Relaxed structures from a DFT study of a Si dangling bond (backed by two O and one Si) near the interface of SiO2 on Si(111)

They can include metastable forms and reference structures, such as a clean host or a free molecule. Learned potentials proposed many of the starting structures, and made any amorphous part.

A reaction's end (H8NO85Si182, net moment 1 μB), relaxed in r2SCAN:
276
Lattice="11.5491 0 0 0 13.3358 0 -0.2515 0.7446 30.4363" pbc="T T T"
Si 9.555 3.633 0.539
Si 7.627 0.204 0.647
Si 11.444 0.289 0.688
Si 1.962 3.453 0.719
Si 0.039 6.909 0.729
Si 1.859 10.28 0.705
Si 5.61 10.343 0.674
Si 9.593 10.263 0.655
Si 3.786 0.391 0.766
Si 5.679 3.604 0.798
Si 3.763 6.943 0.75
Si 7.624 6.861 0.834
Si 7.593 9.175 1.33
Si 7.656 2.47 1.371
Si 11.465 2.514 1.427
Si 1.855 12.523 1.423
Si 1.902 5.719 1.476
Si 9.617 5.812 1.47
Si 11.498 9.145 1.477
Si 3.759 9.164 1.515
Si 5.681 12.53 1.493
Si 9.552 12.471 1.473
Si 5.669 5.819 1.571
Si 3.826 2.504 1.733
Si 7.619 9.162 3.734
Si 7.652 2.474 3.765
Si 11.475 2.495 3.805
Si 1.876 5.772 3.84
Si 9.59 5.804 3.826
Si 11.482 9.145 3.826
Si 1.851 12.497 3.799
Si 5.695 12.499 3.848
Si 9.553 12.477 3.826
Si 5.691 5.819 3.902
Si 3.778 9.155 3.856
Si 3.796 2.488 4.024
Si 1.828 1.363 4.644
Si 9.558 1.369 4.597
Si 7.646 4.695 4.588
Si 11.49 4.694 4.637
Si 1.852 8.015 4.6
Si 9.537 8.045 4.574
Si 5.715 8.059 4.617
Si 3.763 11.383 4.622
Si 7.622 11.362 4.594
Si 11.482 11.372 4.606
Si 5.748 1.369 4.658
Si 3.782 4.718 4.717
Si 7.644 4.701 6.949
Si 9.547 8.043 6.944
Si 1.835 1.355 7.002
Si 5.731 1.359 7.003
Si 9.555 1.366 6.961
Si 3.783 4.708 7.045
Si 11.485 4.698 6.985
Si 1.855 8.024 6.955
Si 5.715 8.05 6.974
Si 3.771 11.368 6.979
Si 7.631 11.357 6.959
Si 11.475 11.367 6.966
Si 9.554 3.587 7.749
Si 7.632 6.926 7.748
Si 11.472 6.93 7.739
Si 7.644 0.236 7.763
Si 11.457 0.242 7.781
Si 3.781 0.252 7.763
Si 1.847 3.583 7.78
Si 5.729 3.59 7.759
Si 3.783 6.94 7.766
Si 1.84 10.243 7.75
Si 5.703 10.267 7.767
Si 9.552 10.255 7.766
Si 1.849 3.582 10.128
Si 5.735 3.586 10.105
Si 9.555 3.59 10.1
Si -0.07 6.93 10.096
Si 3.783 6.928 10.113
Si 7.637 6.931 10.111
Si 1.833 10.232 10.108
Si 5.706 10.261 10.127
Si 9.553 10.255 10.138
Si 3.78 13.573 10.124
Si 7.635 13.569 10.115
Si 11.453 13.573 10.141
Si 3.798 2.481 10.849
Si -0.089 2.471 10.893
Si 7.649 2.454 10.888
Si 1.853 5.814 10.885
Si 5.707 5.809 10.881
Si 9.562 5.818 10.879
Si -0.087 9.127 10.946
Si 3.77 9.146 10.886
Si 7.627 9.15 10.924
Si 1.838 12.45 10.885
Si 5.711 12.475 10.931
Si 9.527 12.469 10.963
Si 7.664 2.449 13.237
Si -0.085 2.473 13.24
Si 3.814 2.478 13.189
Si 1.856 5.817 13.248
Si 5.718 5.805 13.24
Si 9.579 5.822 13.229
Si 3.765 9.139 13.229
Si 1.829 12.432 13.234
Si -0.098 9.109 13.325
Si 7.625 9.147 13.291
Si 5.712 12.478 13.3
Si 9.503 12.475 13.338
Si 1.876 1.355 13.869
Si 3.782 4.69 13.941
Si 7.663 4.681 13.939
Si 5.718 1.393 14.029
Si -0.061 4.694 14.025
Si 5.682 8.029 14.003
Si 3.772 11.35 14.02
Si 9.569 1.376 14.133
Si 1.873 8.022 14.073
Si 9.503 8 14.131
Si 11.426 11.35 14.061
Si 7.59 11.338 14.19
Si 1.92 1.34 16.161
Si 7.658 4.653 16.253
Si 5.646 8 16.337
Si 5.703 1.417 16.375
Si -0.044 4.734 16.37
Si 1.879 8.011 16.432
Si 3.744 11.338 16.362
Si 11.366 11.333 16.415
Si 9.596 1.407 16.532
Si 9.455 7.934 16.523
Si 7.543 11.318 16.612
Si 3.797 13.572 17.045
Si 1.775 10.267 17.078
Si 0.048 13.585 17.075
Si 1.733 3.435 17.209
Si 7.439 6.774 17.189
Si -0.065 6.945 17.187
Si 7.593 13.633 17.166
Si 5.835 3.613 17.274
Si 9.597 3.694 17.251
Si 9.481 10.143 17.313
Si 5.548 10.153 17.301
Si 3.733 4.663 17.515
Si 3.812 7.041 17.46
H 3.763 13.588 18.526
O 1.283 2.937 18.748
O 1.695 10.361 18.71
O 0.486 13.69 18.676
O 7.384 0.502 18.792
O 6.418 3.784 18.839
O 6.952 6.429 18.755
O 9.726 3.965 18.886
O 5.253 9.933 18.935
H 3.745 4.457 18.998
O 4.11 7.556 19.024
O 9.555 9.915 18.963
Si 0.208 6.885 19.507
Si 1.097 1.556 19.573
Si 6.67 5.132 19.719
H 1.408 4.821 19.829
N 1.476 5.827 19.874
Si 4.524 8.849 19.929
O 7.933 11.618 20.046
O 10.3 6.329 20.05
O 0.636 8.357 20.099
Si 7.976 13.225 20.145
O 2.495 1.097 20.244
Si 9.596 4.871 20.239
Si 1.613 9.66 20.152
H 2.279 6.138 20.396
Si 8.88 10.349 20.369
O 9.49 13.726 20.36
O 8.02 4.962 20.591
O 3.137 9.347 20.599
O 5.372 5.309 20.695
O 0.068 1.824 20.776
O 7.978 9.205 21.064
O 5.501 8.565 21.205
O 1.052 10.772 21.171
O 7.137 13.724 21.395
Si 10.527 0.874 21.491
O 4.734 1.411 21.524
O 10.305 4.189 21.505
O 9.999 10.724 21.451
Si 3.134 1.481 21.67
Si -0.18 11.303 22.048
O 2.677 2.989 22.082
Si 6.717 9.202 22.083
O 11.262 12.912 22.099
Si 5.187 5.509 22.294
Si 5.998 0.892 22.376
O 9.849 1.83 22.618
O 6.372 10.702 22.593
O 6.61 6.14 22.698
O 3.905 6.43 22.712
O 1.42 7.11 22.668
O 2.625 13.799 22.833
Si 10.42 3.343 22.864
O 5.084 4.133 23.141
H 0.698 7.575 23.097
O 6.615 2.05 23.302
O 0.388 3.196 23.323
O 5.543 13.031 23.337
Si 1.96 3.377 23.493
O 7.07 8.456 23.497
O 0.013 10.761 23.544
Si 2.536 6.407 23.608
Si 6.06 11.616 23.884
O 2.272 4.864 23.955
Si 6.993 6.933 24.037
Si 6.013 3.273 24.145
O 9.708 4.118 24.074
Si 2.315 0.739 24.411
O 2.459 2.335 24.631
O 8.395 6.375 24.651
O 0.798 13.657 24.728
O 7.245 4.07 24.787
O 4.854 11.046 24.791
O 7.357 11.805 24.849
H 9.909 13.083 24.843
O 2.325 10.892 24.911
Si 8.649 4.807 25.049
Si 0.75 10.564 24.954
O 5.762 6.637 25.073
O 2.454 7.112 25.077
O 0.644 8.999 25.297
O 3.353 13.255 25.339
O 5.097 2.78 25.379
Si 3.573 11.665 25.562
Si 11.14 13.065 25.629
O 0.046 11.546 26.028
Si 1.525 7.926 26.121
Si 7.564 12.009 26.444
O 9.114 4.675 26.594
Si 5.734 6.258 26.654
O 7.547 13.575 26.831
Si 5.104 3.224 26.934
O 8.963 11.317 26.882
O 5.799 4.688 27.018
O 0.384 7.128 26.976
O 10.93 13.948 26.956
O 7.061 7 27.156
O 2.51 8.613 27.207
O 3.778 11.433 27.154
O 4.384 6.788 27.333
O 6.387 11.287 27.257
O 3.629 3.296 27.562
O 5.914 2.12 27.779
O 8.473 2.454 27.808
O 10.938 3.152 27.777
O 10.651 9.38 27.771
O 1.559 1.755 27.904
Si 9.434 3.735 27.875
Si 7.32 1.362 27.969
Si -0.041 1.655 28.031
Si 3.796 8.099 28.045
O 4.941 9.233 28.027
Si 5.04 10.844 27.988
O 9.494 7.056 28.084
Si 10.932 7.795 28.07
Si 9.328 10.278 28.067
O 8.085 9.239 28.212
Si 7.991 7.627 28.28
Si 2.685 2.62 28.675
O 9.252 4.465 29.315
O 9.483 11.103 29.445
O 7.363 14.049 29.445
O 11.076 1.092 29.482
O 0.031 7.633 29.533
O 3.389 7.722 29.547
O 5.071 11.371 29.506
O 3.513 1.566 29.6
O 1.986 3.803 29.559
H 1.627 10.976 29.649
O 7.294 7.232 29.666
H 5.259 4.374 29.753

A reaction's end (H8NO85Si182, net moment 1 μB), relaxed in r2SCAN:
276
Lattice="11.5491 0 0 0 13.3358 0 -0.2515 0.7446 30.4363" pbc="T T T"
Si 9.554 3.632 0.555
Si 7.616 0.201 0.655
Si 11.436 0.281 0.686
Si 1.961 3.445 0.718
Si 0.036 6.899 0.73
Si 3.763 6.935 0.74
Si 1.854 10.268 0.709
Si 5.608 10.335 0.692
Si 9.588 10.255 0.674
Si 3.781 0.383 0.761
Si 5.678 3.593 0.798
Si 7.622 6.854 0.835
Si 7.59 9.164 1.344
Si 7.654 2.465 1.379
Si 11.464 2.505 1.43
Si 1.849 12.514 1.418
Si 1.902 5.71 1.471
Si 9.614 5.809 1.479
Si 11.494 9.133 1.485
Si 3.754 9.152 1.519
Si 5.673 12.524 1.503
Si 9.544 12.466 1.476
Si 5.666 5.809 1.566
Si 3.823 2.493 1.732
Si 7.615 9.146 3.746
Si 7.648 2.462 3.772
Si 11.473 2.482 3.807
Si 1.875 5.758 3.837
Si 9.587 5.794 3.833
Si 11.478 9.129 3.835
Si 1.847 12.483 3.796
Si 9.548 12.466 3.829
Si 5.687 5.805 3.899
Si 3.774 9.137 3.859
Si 5.689 12.487 3.855
Si 3.793 2.473 4.024
Si 1.825 1.347 4.645
Si 9.555 1.357 4.6
Si 7.642 4.684 4.59
Si 11.489 4.682 4.637
Si 1.849 7.998 4.604
Si 5.711 8.041 4.622
Si 9.533 8.03 4.588
Si 7.618 11.349 4.598
Si 3.758 11.366 4.62
Si 11.477 11.358 4.604
Si 5.744 1.356 4.664
Si 3.779 4.703 4.715
Si 1.833 1.335 7.002
Si 5.728 1.343 7.008
Si 9.553 1.349 6.963
Si 3.781 4.69 7.042
Si 7.64 4.686 6.951
Si 11.484 4.681 6.984
Si 1.852 8.001 6.959
Si 5.712 8.029 6.979
Si 9.542 8.021 6.96
Si 3.767 11.347 6.977
Si 7.628 11.34 6.961
Si 11.472 11.348 6.964
Si 9.551 3.572 7.746
Si 1.836 10.221 7.745
Si 3.779 0.229 7.761
Si 7.642 0.219 7.765
Si 11.454 0.223 7.779
Si 1.845 3.564 7.777
Si 5.726 3.576 7.762
Si 3.781 6.918 7.772
Si 7.625 6.905 7.765
Si 11.471 6.909 7.75
Si 5.7 10.246 7.765
Si 9.549 10.237 7.767
Si 1.849 3.558 10.122
Si 5.73 3.568 10.107
Si 9.55 3.572 10.096
Si -0.067 6.902 10.11
Si 3.781 6.902 10.12
Si 7.624 6.902 10.133
Si 1.827 10.205 10.1
Si 5.704 10.236 10.124
Si 9.55 10.234 10.138
Si 3.777 13.546 10.119
Si 7.633 13.55 10.117
Si 11.45 13.551 10.138
Si 3.797 2.451 10.839
Si 7.645 2.436 10.886
Si 11.456 2.452 10.882
Si 1.857 5.784 10.901
Si 5.693 5.782 10.918
Si 9.56 5.795 10.886
Si 3.766 9.124 10.88
Si 7.625 9.128 10.927
Si 11.457 9.105 10.946
Si 1.834 12.42 10.872
Si 5.71 12.449 10.925
Si 9.525 12.447 10.963
Si 7.663 2.429 13.234
Si -0.088 2.453 13.225
Si 3.818 2.471 13.171
Si 9.578 5.798 13.236
Si 3.759 9.127 13.221
Si 1.826 12.404 13.218
Si 1.869 5.785 13.259
Si 5.691 5.778 13.281
Si -0.102 9.089 13.327
Si 7.625 9.127 13.296
Si 5.715 12.452 13.293
Si 9.503 12.452 13.339
Si 1.879 1.33 13.82
Si 7.66 4.662 13.943
Si 5.714 1.368 14.008
Si -0.057 4.67 14.022
Si 5.673 8.025 14.001
Si 3.771 11.334 14.015
Si 9.571 1.355 14.122
Si 3.764 4.642 14.076
Si 1.871 8 14.058
Si 9.502 7.978 14.14
Si 11.425 11.329 14.068
Si 7.592 11.318 14.199
Si 1.871 1.228 16.1
Si 7.689 4.637 16.26
Si 5.68 8.076 16.333
Si 5.724 1.341 16.351
Si 3.761 4.237 16.386
Si -0.018 4.696 16.37
Si 1.853 8.031 16.409
Si 3.742 11.327 16.358
Si 11.341 11.301 16.429
Si 9.598 1.392 16.519
Si 9.462 7.893 16.536
Si 7.577 11.303 16.629
Si 3.78 13.558 17.025
Si 1.739 3.313 17.1
Si 1.765 10.267 17.071
Si 0.022 13.54 17.068
Si 5.842 3.542 17.155
Si 9.621 3.67 17.246
Si 7.418 6.769 17.168
Si -0.046 6.908 17.191
Si 7.619 13.605 17.166
Si 9.49 10.097 17.339
Si 5.569 10.212 17.336
H 3.776 5.759 17.468
Si 3.824 7.295 17.503
H 3.727 13.588 18.505
O 0.522 13.72 18.646
O 1.511 2.926 18.713
O 6.867 6.473 18.719
O 1.72 10.301 18.704
O 7.394 0.528 18.786
O 6.088 3.878 18.764
O 9.753 3.924 18.884
O 9.581 9.915 18.997
O 5.266 10.033 18.978
O 4.098 7.7 19.077
Si 1.162 1.568 19.544
Si 0.212 6.851 19.51
H 1.454 4.794 19.724
Si 6.54 5.17 19.65
N 1.486 5.792 19.863
O 10.275 6.312 20.023
Si 4.532 8.973 19.994
O 7.946 11.645 20.025
O 0.665 8.315 20.12
Si 7.998 13.252 20.137
Si 9.532 4.866 20.201
Si 1.611 9.645 20.164
O 2.498 1.046 20.286
O 9.512 13.759 20.336
O 7.929 4.916 20.443
Si 8.891 10.383 20.385
H 2.219 6.074 20.493
O 0.079 1.903 20.691
O 5.3 5.385 20.684
O 3.139 9.439 20.673
O 7.996 9.239 21.089
O 1.006 10.768 21.136
O 5.511 8.642 21.25
Si 10.576 0.924 21.436
O 7.17 13.743 21.4
O 4.755 1.398 21.519
O 10.157 4.227 21.529
O 9.974 10.806 21.488
Si 3.157 1.463 21.692
Si -0.173 11.356 22.038
O 11.339 12.969 22.027
O 2.71 2.976 22.092
Si 6.746 9.247 22.12
Si 5.185 5.565 22.29
Si 6.029 0.918 22.376
O 9.913 1.839 22.604
O 6.406 10.745 22.629
O 6.627 6.18 22.667
O 3.919 6.493 22.734
O 1.406 7.06 22.664
Si 10.409 3.374 22.861
O 2.659 13.797 22.87
O 5.097 4.18 23.121
H 0.668 7.514 23.076
O 0.406 3.329 23.233
O 6.632 2.103 23.276
O 5.587 13.08 23.37
Si 1.974 3.406 23.481
O 7.101 8.478 23.52
O 0.039 10.838 23.54
Si 2.547 6.422 23.62
Si 6.081 11.658 23.916
O 2.351 4.87 23.973
Si 7.018 6.943 24.026
Si 6.011 3.309 24.129
O 9.716 4.074 24.127
Si 2.298 0.757 24.431
O 2.4 2.356 24.639
O 8.419 6.372 24.634
O 0.777 13.666 24.716
O 7.237 4.096 24.795
O 4.86 11.101 24.81
H 9.893 13.085 24.841
O 2.335 10.919 24.932
O 7.377 11.82 24.879
Si 0.758 10.602 24.955
Si 8.652 4.807 25.064
O 5.783 6.638 25.055
O 2.442 7.145 25.074
O 5.078 2.806 25.348
O 0.639 9.034 25.286
O 3.33 13.292 25.384
Si 3.575 11.702 25.587
Si 11.123 13.079 25.628
O 0.044 11.568 26.037
Si 1.514 7.96 26.117
Si 7.577 12.026 26.472
O 9.098 4.689 26.614
Si 5.73 6.268 26.639
O 7.565 13.594 26.845
Si 5.087 3.232 26.911
O 8.975 11.332 26.907
O 10.91 13.973 26.946
O 5.774 4.699 27.008
O 0.378 7.151 26.965
O 7.058 7.002 27.153
O 2.501 8.637 27.208
O 3.785 11.459 27.176
O 4.378 6.814 27.297
O 6.396 11.31 27.282
O 3.615 3.286 27.547
O 5.906 2.127 27.745
O 8.462 2.474 27.845
O 10.931 3.164 27.79
O 10.654 9.389 27.787
O 1.547 1.751 27.908
Si 9.428 3.75 27.895
Si 7.31 1.379 27.978
Si -0.054 1.662 28.035
Si 3.793 8.114 28.034
O 4.94 9.246 28.019
Si 5.046 10.857 28.003
O 9.491 7.064 28.076
Si 10.929 7.801 28.072
Si 9.328 10.282 28.082
O 8.083 9.243 28.207
Si 7.989 7.631 28.277
Si 2.681 2.613 28.671
O 9.255 4.486 29.331
O 7.327 0.726 29.452
O 11.061 1.088 29.48
O 0.028 7.622 29.533
O 3.397 7.719 29.535
O 9.475 11.098 29.464
O 5.072 11.366 29.525
O 3.512 1.56 29.593
O 1.988 3.798 29.558
O 7.296 7.235 29.664
H 1.619 10.956 29.653
H 5.261 4.356 29.753

A reaction's end (H8NO85Si182, net moment 1 μB), relaxed in r2SCAN:
276
Lattice="11.5491 0 0 0 13.3358 0 -0.2515 0.7446 30.4363" pbc="T T T"
Si 7.599 0.206 0.642
Si 9.526 3.626 0.562
Si 11.423 0.285 0.684
Si 1.939 3.457 0.732
Si 0.014 6.904 0.734
Si 3.738 6.935 0.738
Si 1.836 10.281 0.709
Si 5.594 10.34 0.688
Si 9.572 10.266 0.663
Si 3.767 0.395 0.773
Si 5.655 3.604 0.809
Si 7.596 6.857 0.838
Si 7.575 9.172 1.341
Si 7.628 2.467 1.389
Si 11.443 2.511 1.432
Si 1.835 12.526 1.425
Si 1.879 5.722 1.485
Si 9.59 5.812 1.477
Si 11.476 9.143 1.481
Si 3.736 9.159 1.511
Si 5.659 12.53 1.499
Si 9.527 12.477 1.471
Si 5.642 5.819 1.578
Si 3.802 2.505 1.746
Si 7.604 9.164 3.747
Si 7.63 2.477 3.782
Si 11.458 2.499 3.813
Si 1.859 5.78 3.849
Si 9.571 5.81 3.835
Si 11.463 9.148 3.834
Si 1.834 12.504 3.803
Si 9.534 12.486 3.827
Si 5.671 5.826 3.911
Si 3.76 9.159 3.858
Si 5.678 12.505 3.855
Si 3.777 2.493 4.037
Si 9.541 1.375 4.606
Si 7.628 4.702 4.597
Si 11.474 4.7 4.643
Si 1.837 8.022 4.607
Si 9.521 8.048 4.59
Si 5.698 8.065 4.625
Si 3.747 11.389 4.627
Si 7.607 11.369 4.597
Si 11.465 11.379 4.604
Si 1.811 1.368 4.655
Si 5.729 1.373 4.671
Si 3.765 4.724 4.725
Si 1.823 1.364 7.014
Si 5.718 1.368 7.016
Si 9.544 1.375 6.971
Si 7.632 4.711 6.96
Si 11.476 4.707 6.994
Si 1.846 8.034 6.964
Si 9.536 8.046 6.964
Si 5.704 8.06 6.983
Si 3.76 11.384 6.99
Si 7.621 11.367 6.962
Si 11.465 11.377 6.965
Si 3.772 4.718 7.053
Si 1.83 10.255 7.749
Si 7.634 0.245 7.77
Si 11.447 0.25 7.786
Si 3.77 0.268 7.785
Si 1.84 3.592 7.788
Si 5.718 3.6 7.764
Si 9.545 3.597 7.753
Si 3.775 6.948 7.773
Si 7.617 6.933 7.766
Si 11.468 6.938 7.754
Si 5.694 10.278 7.768
Si 9.544 10.265 7.761
Si 1.853 3.594 10.135
Si 5.734 3.597 10.109
Si 9.555 3.601 10.104
Si -0.06 6.939 10.115
Si 3.784 6.935 10.12
Si 7.625 6.936 10.135
Si 1.833 10.247 10.105
Si 5.706 10.275 10.127
Si 9.556 10.269 10.13
Si 7.633 13.579 10.123
Si 11.451 13.581 10.146
Si 3.778 0.267 10.154
Si -0.084 2.481 10.888
Si 3.804 2.515 10.888
Si 7.651 2.465 10.885
Si 1.866 5.818 10.904
Si 5.697 5.808 10.906
Si 9.567 5.829 10.876
Si -0.086 9.144 10.938
Si 3.771 9.158 10.874
Si 7.634 9.166 10.913
Si 1.84 12.462 10.885
Si 5.71 12.486 10.932
Si 9.528 12.476 10.962
Si -0.071 2.48 13.232
Si 3.827 2.539 13.236
Si 7.672 2.459 13.234
Si 9.587 5.831 13.223
Si 3.773 9.158 13.213
Si 1.835 12.445 13.233
Si 1.887 5.817 13.267
Si 5.699 5.796 13.268
Si -0.094 9.137 13.317
Si 7.643 9.173 13.278
Si 5.715 12.487 13.3
Si 9.508 12.484 13.339
Si 1.9 1.369 13.846
Si 7.674 4.692 13.929
Si 5.703 8.041 13.939
Si 5.729 1.401 14.018
Si -0.045 4.701 13.999
Si 1.876 8.039 14.031
Si 3.776 11.358 14.016
Si 9.584 1.384 14.112
Si 9.518 8.011 14.112
Si -0.112 11.372 14.07
Si 3.781 4.726 14.169
Si 7.597 11.354 14.194
Si 1.951 1.328 16.134
Si 7.708 4.657 16.246
Si -0.012 4.687 16.348
Si 5.715 8.045 16.257
Si 5.734 1.408 16.362
Si 1.915 8.055 16.386
Si 3.758 11.343 16.362
Si 11.386 11.366 16.431
Si 9.62 1.402 16.506
Si 9.474 7.954 16.507
Si 3.794 4.728 16.617
Si 7.56 11.332 16.625
Si 3.827 13.575 17.043
Si 1.833 3.444 17.128
Si -0.021 6.926 17.087
Si 1.785 10.288 17.088
Si 0.082 13.626 17.071
Si 5.82 3.633 17.155
Si 9.626 3.668 17.232
Si 7.46 6.786 17.154
Si 7.624 13.647 17.182
Si 3.873 7.047 17.284
Si 5.567 10.15 17.275
Si 9.507 10.163 17.312
H 3.783 13.595 18.524
O 0.558 0.486 18.661
O 6.918 6.481 18.72
O 1.68 10.322 18.733
O 7.445 0.561 18.812
O 1.516 3.062 18.757
O 6.162 3.871 18.772
O 9.769 3.906 18.885
O 4.089 7.401 18.936
O 5.232 9.817 18.891
O 9.58 9.915 18.967
Si 0.101 6.922 19.393
Si 1.212 1.661 19.553
Si 6.576 5.176 19.643
H 1.392 4.803 19.708
H 2.386 6.135 19.712
Si 4.537 8.703 19.859
N 1.462 5.789 19.995
O 10.314 6.26 20.05
O 0.616 8.291 20.109
O 8.025 11.69 20.06
Si 9.536 4.812 20.209
Si 1.631 9.59 20.152
Si 8.048 13.298 20.166
O 2.574 1.161 20.264
O 9.545 0.512 20.389
Si 8.918 10.383 20.366
O 7.95 4.921 20.468
O 3.136 9.156 20.547
O 0.162 1.939 20.747
O 5.318 5.375 20.668
H 1.44 5.858 21.029
O 7.983 9.254 21.045
O 5.532 8.47 21.141
O 1.125 10.653 21.241
O 10.061 10.726 21.437
O 7.196 13.757 21.426
Si 10.668 0.924 21.463
O 10.181 4.184 21.534
O 4.786 1.426 21.57
Si 3.188 1.496 21.711
O -0.133 12.914 21.942
Si 6.708 9.17 22.042
Si -0.116 11.302 22.032
O 2.735 2.993 22.174
Si 5.22 5.502 22.279
Si 6.04 0.873 22.414
O 1.393 6.639 22.636
O 6.296 10.642 22.578
O 10.09 1.815 22.697
O 6.654 6.112 22.67
O 3.937 6.411 22.746
O 2.644 13.792 22.835
Si 10.474 3.387 22.902
H 0.569 6.975 22.999
O 5.157 4.092 23.06
O 0.47 3.549 23.273
O 5.549 12.985 23.317
O 6.641 1.996 23.393
O 7.094 8.425 23.451
Si 2.025 3.39 23.588
O -0.004 10.846 23.562
Si 2.609 6.29 23.685
Si 6.031 11.563 23.879
Si 7.019 6.91 24.015
O 9.711 4.064 24.133
Si 6.018 3.264 24.15
O 2.559 4.77 24.192
Si 2.261 0.675 24.405
O 8.418 6.353 24.638
O 2.328 2.261 24.691
O 0.739 13.569 24.652
O 7.237 4.069 24.804
O 4.816 11.019 24.787
O 7.33 11.748 24.84
O 2.294 10.85 24.941
H 9.852 13.058 24.867
O 5.778 6.617 25.039
O 2.375 7.17 25.015
Si 0.709 10.576 24.975
Si 8.646 4.79 25.08
O 0.562 9.012 25.297
O 3.304 13.215 25.341
O 5.028 2.843 25.351
Si 3.545 11.63 25.579
Si 11.097 13.051 25.63
Si 1.461 7.948 26.113
O 0.015 11.546 26.064
Si 7.536 11.98 26.438
O 9.09 4.68 26.624
Si 5.719 6.268 26.634
O 7.514 13.55 26.817
Si 5.075 3.246 26.923
O 8.939 11.301 26.882
O 10.937 13.987 26.921
O 5.784 4.704 27.017
O 0.341 7.124 26.964
O 7.03 7.03 27.143
O 2.469 8.608 27.19
O 6.358 11.257 27.242
O 3.757 11.419 27.168
O 4.345 6.802 27.259
O 3.611 3.314 27.57
O 5.9 2.12 27.718
O 8.464 2.43 27.779
O 10.921 3.161 27.794
O 10.624 9.37 27.782
Si 7.296 1.352 27.949
O 1.55 1.769 27.91
Si 9.408 3.721 27.896
Si -0.049 1.665 28.035
Si 3.757 8.086 28.029
O 4.902 9.218 28.03
Si 5.021 10.828 28.002
O 9.457 7.051 28.087
Si 10.897 7.784 28.079
Si 9.305 10.275 28.081
O 8.06 9.241 28.231
Si 7.958 7.63 28.289
Si 2.673 2.633 28.689
O 9.204 4.441 29.332
O 7.319 0.729 29.433
O 9.461 11.111 29.448
O 11.059 1.078 29.471
O 0.007 7.613 29.532
O 3.365 7.68 29.525
O 5.071 11.362 29.51
O 3.507 1.579 29.604
O 1.969 3.815 29.567
O 7.254 7.225 29.666
H 1.599 10.98 29.651
H 5.238 4.369 29.763
